Relaxed structures from a DFT study of AlF2I adsorbed on Al/Ir-terminated IrAl(110)

They can include metastable forms and reference structures, such as a clean host or a free molecule. Learned potentials proposed many of the starting structures, and made any amorphous part.

A slab (Al33F2IIr32), relaxed in rev-vdW-DF2 with the first 32 atoms held:
68
Lattice="10.4141 0 0 -3.4714 9.8185 0 0 0 22.5" pbc="T T F"
Ir 0.868 1.227 6
Al 3.471 1.227 6
Ir 6.075 1.227 6
Al 8.678 1.227 6
Al 0 3.682 6
Ir 2.603 3.682 6
Al 5.207 3.682 6
Ir 7.81 3.682 6
Ir -0.868 6.136 6
Al 1.736 6.136 6
Ir 4.339 6.136 6
Al 6.943 6.136 6
Al -1.736 8.591 6
Ir 0.868 8.591 6
Al 3.471 8.591 6
Ir 6.075 8.591 6
Al 0 0 8.126
Ir 2.603 0 8.126
Al 5.207 0 8.126
Ir 7.81 0 8.126
Ir -0.868 2.455 8.126
Al 1.736 2.455 8.126
Ir 4.339 2.455 8.126
Al 6.943 2.455 8.126
Al -1.736 4.909 8.126
Ir 0.868 4.909 8.126
Al 3.471 4.909 8.126
Ir 6.075 4.909 8.126
Ir -2.603 7.364 8.126
Al 0 7.364 8.126
Ir 2.603 7.364 8.126
Al 5.207 7.364 8.126
Ir 0.844 1.242 10.219
Ir 6.093 1.21 10.197
Ir 2.603 3.685 10.197
Ir 7.83 3.667 10.215
Ir -0.859 6.134 10.188
Ir 4.336 6.134 10.199
Ir 0.869 8.588 10.196
Ir 6.058 8.603 10.211
Al 3.474 1.229 10.259
Al 8.691 1.223 10.314
Al 0.01 3.688 10.283
Al 5.209 3.678 10.27
Al 1.74 6.142 10.263
Al 6.938 6.138 10.253
Al -1.745 8.601 10.276
Al 3.462 8.575 10.268
Ir 2.627 0.012 12.267
Ir 4.336 2.445 12.268
Ir 0.897 4.94 12.268
Ir 6.095 4.908 12.264
Ir 7.808 7.342 12.254
Ir 2.6 7.353 12.279
Ir 7.804 0.001 12.354
Ir -0.802 2.445 12.356
Al 5.228 0.006 12.547
Al 6.906 2.441 12.459
Al 1.769 2.452 12.496
Al -1.728 4.924 12.454
Al 3.5 4.904 12.525
Al -0.003 7.382 12.511
Al 5.213 7.372 12.496
Al -3.393 9.755 12.772
Al 8.416 0.29 14.68
F 6.704 9.673 14.651
I 9.132 2.935 15.068
F 4.276 9.634 16.123

A slab (Al33F2IIr32), relaxed in rev-vdW-DF2 with the first 32 atoms held:
68
Lattice="10.4141 0 0 -3.4714 9.8185 0 0 0 22.5" pbc="T T F"
Ir 0.868 1.227 6
Al 3.471 1.227 6
Ir 6.075 1.227 6
Al 8.678 1.227 6
Al 0 3.682 6
Ir 2.603 3.682 6
Al 5.207 3.682 6
Ir 7.81 3.682 6
Ir -0.868 6.136 6
Al 1.736 6.136 6
Ir 4.339 6.136 6
Al 6.943 6.136 6
Al -1.736 8.591 6
Ir 0.868 8.591 6
Al 3.471 8.591 6
Ir 6.075 8.591 6
Al 0 0 8.126
Ir 2.603 0 8.126
Al 5.207 0 8.126
Ir 7.81 0 8.126
Ir -0.868 2.455 8.126
Al 1.736 2.455 8.126
Ir 4.339 2.455 8.126
Al 6.943 2.455 8.126
Al -1.736 4.909 8.126
Ir 0.868 4.909 8.126
Al 3.471 4.909 8.126
Ir 6.075 4.909 8.126
Ir -2.603 7.364 8.126
Al 0 7.364 8.126
Ir 2.603 7.364 8.126
Al 5.207 7.364 8.126
Ir 0.861 1.23 10.195
Ir 6.102 1.214 10.221
Ir 2.605 3.681 10.195
Ir 7.815 3.677 10.198
Ir -0.868 6.135 10.197
Ir 4.32 6.146 10.194
Ir 0.877 8.581 10.191
Ir 6.057 8.608 10.218
Al 3.475 1.228 10.273
Al 8.683 1.234 10.305
Al 0.004 3.682 10.268
Al 5.2 3.69 10.275
Al 1.725 6.104 10.265
Al 6.94 6.136 10.266
Al -1.732 8.593 10.264
Al 3.475 8.6 10.283
Ir 2.591 0.007 12.27
Ir -0.848 2.489 12.287
Ir 4.329 2.482 12.278
Ir 0.873 4.888 12.281
Ir 6.064 4.914 12.268
Ir 2.556 7.336 12.294
Ir -2.608 7.38 12.264
Ir 7.756 0.004 12.38
Al 5.198 7.325 12.432
Al 0.007 0.02 12.465
Al 1.759 2.471 12.537
Al 6.941 2.479 12.496
Al -1.74 4.935 12.522
Al -0.014 7.376 12.514
Al 1.68 9.813 12.488
Al 3.505 4.906 12.875
Al 2.72 7.018 14.679
F 3.47 5.377 14.76
I 4.508 9.174 15.084
F 1.734 7.178 16.007

A slab (Al33F2IIr32), relaxed in rev-vdW-DF2 with the first 32 atoms held:
68
Lattice="10.4141 0 0 -3.4714 9.8185 0 0 0 22.5" pbc="T T F"
Ir 0.868 1.227 6
Al 3.471 1.227 6
Ir 6.075 1.227 6
Al 8.678 1.227 6
Al 0 3.682 6
Ir 2.603 3.682 6
Al 5.207 3.682 6
Ir 7.81 3.682 6
Ir -0.868 6.136 6
Al 1.736 6.136 6
Ir 4.339 6.136 6
Al 6.943 6.136 6
Al -1.736 8.591 6
Ir 0.868 8.591 6
Al 3.471 8.591 6
Ir 6.075 8.591 6
Al 0 0 8.126
Ir 2.603 0 8.126
Al 5.207 0 8.126
Ir 7.81 0 8.126
Ir -0.868 2.455 8.126
Al 1.736 2.455 8.126
Ir 4.339 2.455 8.126
Al 6.943 2.455 8.126
Al -1.736 4.909 8.126
Ir 0.868 4.909 8.126
Al 3.471 4.909 8.126
Ir 6.075 4.909 8.126
Ir -2.603 7.364 8.126
Al 0 7.364 8.126
Ir 2.603 7.364 8.126
Al 5.207 7.364 8.126
Ir 0.871 1.224 10.204
Ir 6.075 1.227 10.215
Ir 2.634 3.661 10.202
Ir 7.819 3.682 10.2
Ir -0.865 6.135 10.19
Ir 4.343 6.135 10.204
Ir 0.87 8.584 10.201
Ir 6.046 8.612 10.21
Al 3.466 1.212 10.278
Al 8.683 1.236 10.285
Al 0.02 3.689 10.265
Al 5.221 3.693 10.276
Al 1.735 6.115 10.266
Al 6.948 6.146 10.271
Al -1.743 8.582 10.27
Al 3.464 8.584 10.284
Ir 4.365 2.44 12.333
Ir -0.827 2.487 12.269
Ir 0.88 4.899 12.281
Ir 6.106 4.925 12.277
Ir 2.586 7.315 12.268
Ir -2.593 7.357 12.277
Ir -0.873 9.782 12.277
Ir 4.391 9.779 12.326
Al 1.778 2.466 12.538
Al 6.96 2.46 12.451
Al 3.472 4.865 12.537
Al 5.226 7.343 12.506
Al -3.447 9.809 12.508
Al 1.732 9.803 12.452
Al -1.703 4.936 12.554
Al -0.013 7.323 12.555
Al 4.633 2.266 14.748
I 7.171 0.421 14.936
F 3.679 1.232 15.649
F 5.346 3.499 15.623

A slab (Al33F2IIr32), relaxed in rev-vdW-DF2 with the first 32 atoms held:
68
Lattice="10.4141 0 0 -3.4714 9.8185 0 0 0 22.5" pbc="T T F"
Ir 0.868 1.227 6
Al 3.471 1.227 6
Ir 6.075 1.227 6
Al 8.678 1.227 6
Al 0 3.682 6
Ir 2.603 3.682 6
Al 5.207 3.682 6
Ir 7.81 3.682 6
Ir -0.868 6.136 6
Al 1.736 6.136 6
Ir 4.339 6.136 6
Al 6.943 6.136 6
Al -1.736 8.591 6
Ir 0.868 8.591 6
Al 3.471 8.591 6
Ir 6.075 8.591 6
Al 0 0 8.126
Ir 2.603 0 8.126
Al 5.207 0 8.126
Ir 7.81 0 8.126
Ir -0.868 2.455 8.126
Al 1.736 2.455 8.126
Ir 4.339 2.455 8.126
Al 6.943 2.455 8.126
Al -1.736 4.909 8.126
Ir 0.868 4.909 8.126
Al 3.471 4.909 8.126
Ir 6.075 4.909 8.126
Ir -2.603 7.364 8.126
Al 0 7.364 8.126
Ir 2.603 7.364 8.126
Al 5.207 7.364 8.126
Ir 0.882 1.223 10.203
Ir 6.078 1.219 10.213
Ir 2.598 3.683 10.193
Al 5.206 3.684 10.242
Ir 7.807 3.687 10.196
Ir -0.884 6.147 10.21
Ir 4.327 6.143 10.199
Ir 0.867 8.597 10.226
Ir 6.077 8.587 10.205
Al 3.482 1.236 10.303
Al 8.679 1.241 10.269
Al -0.002 3.683 10.257
Al 1.729 6.125 10.269
Al 6.933 6.128 10.294
Al -1.734 8.591 10.258
Al 3.464 8.596 10.291
Ir -0.872 2.485 12.27
Ir 4.357 2.535 12.272
Ir 0.845 4.892 12.27
Ir 6.039 4.86 12.275
Ir -2.607 7.426 12.316
Ir 2.619 7.383 12.329
Ir -0.962 9.815 12.316
Ir 4.309 9.808 12.33
Al 10.311 0.049 12.471
Al 1.752 2.472 12.508
Al 8.64 4.919 12.49
Al 0.082 7.328 12.461
Al 5.235 7.322 12.452
Al 6.952 2.426 12.559
Al 3.438 4.953 12.574
Al 5.094 0.107 12.681
Al 3.339 8.678 14.368
F 1.872 9.713 14.584
I -1.5 8.428 14.685
F 3.951 8.258 15.855

A slab (Al33F2IIr32), relaxed in rev-vdW-DF2 with the first 32 atoms held:
68
Lattice="10.4141 0 0 -3.4714 9.8185 0 0 0 22.5" pbc="T T F"
Ir 0.868 1.227 6
Al 3.471 1.227 6
Ir 6.075 1.227 6
Al 8.678 1.227 6
Al 0 3.682 6
Ir 2.603 3.682 6
Al 5.207 3.682 6
Ir 7.81 3.682 6
Ir -0.868 6.136 6
Al 1.736 6.136 6
Ir 4.339 6.136 6
Al 6.943 6.136 6
Al -1.736 8.591 6
Ir 0.868 8.591 6
Al 3.471 8.591 6
Ir 6.075 8.591 6
Al 0 0 8.126
Ir 2.603 0 8.126
Al 5.207 0 8.126
Ir 7.81 0 8.126
Ir -0.868 2.455 8.126
Al 1.736 2.455 8.126
Ir 4.339 2.455 8.126
Al 6.943 2.455 8.126
Al -1.736 4.909 8.126
Ir 0.868 4.909 8.126
Al 3.471 4.909 8.126
Ir 6.075 4.909 8.126
Ir -2.603 7.364 8.126
Al 0 7.364 8.126
Ir 2.603 7.364 8.126
Al 5.207 7.364 8.126
Ir 0.842 1.244 10.207
Ir 6.087 1.214 10.217
Ir 2.589 3.689 10.2
Ir 7.83 3.671 10.198
Ir -0.865 6.134 10.198
Al 1.724 6.128 10.25
Ir 4.318 6.16 10.209
Ir 0.882 8.585 10.198
Ir 6.049 8.604 10.233
Al 3.461 1.23 10.259
Al 8.672 1.222 10.272
Al 0 3.693 10.286
Al 5.197 3.694 10.255
Al 6.936 6.139 10.264
Al -1.727 8.594 10.256
Al 3.476 8.591 10.325
Ir 2.588 0.022 12.257
Ir 4.302 2.485 12.263
Ir 9.466 2.451 12.321
Ir 0.873 4.944 12.283
Ir 6.058 4.914 12.252
Ir -2.59 7.369 12.259
Ir 2.568 7.364 12.343
Ir 7.759 0.058 12.422
Al -3.417 9.773 12.443
Al 5.134 0.031 12.468
Al 1.717 2.469 12.476
Al 6.851 2.511 12.461
Al 8.662 4.928 12.491
Al 3.484 4.951 12.539
Al -0.003 7.409 12.555
Al 5.288 7.297 12.714
Al 3.373 8.246 14.427
F 4.986 7.48 14.623
I 9.004 1.166 14.718
F 2.832 8.789 15.899
